Relaxed crystal structures

Sn24O44(CO4) (P-4), no spin, relaxed in r2SCAN:
{"group": "P-4", "cell": {"a": 9.639, "c": 9.762}, "sites": [["C", "1a", 0, 0, 0], ["Sn", "4h", 0.0018, 0.2732, 0.9058], ["Sn", "4h", 0.4973, 0.2541, 0.9157], ["Sn", "4h", -0.0109, 0.2545, 0.2559], ["Sn", "4h", 0.5001, 0.2574, 0.2541], ["Sn", "4h", -0.0002, 0.249, 0.5814], ["Sn", "4h", 0.5057, 0.2488, 0.5828], ["O", "4h", 0.1031, 0.9265, 0.9275], ["O", "4h", 0.6578, 0.9034, 0.9208], ["O", "4h", 0.1579, 0.4095, 0.9165], ["O", "4h", 0.6517, 0.4027, 0.9156], ["O", "4h", 0.163, 0.8989, 0.2502], ["O", "4h", 0.653, 0.8954, 0.2553], ["O", "4h", 0.1515, 0.3989, 0.2452], ["O", "4h", 0.656, 0.4038, 0.2521], ["O", "4h", 0.1515, 0.907, 0.586], ["O", "4h", 0.6494, 0.9007, 0.5797], ["O", "4h", 0.1531, 0.4018, 0.5842], ["O", "4h", 0.652, 0.4045, 0.5808]]}
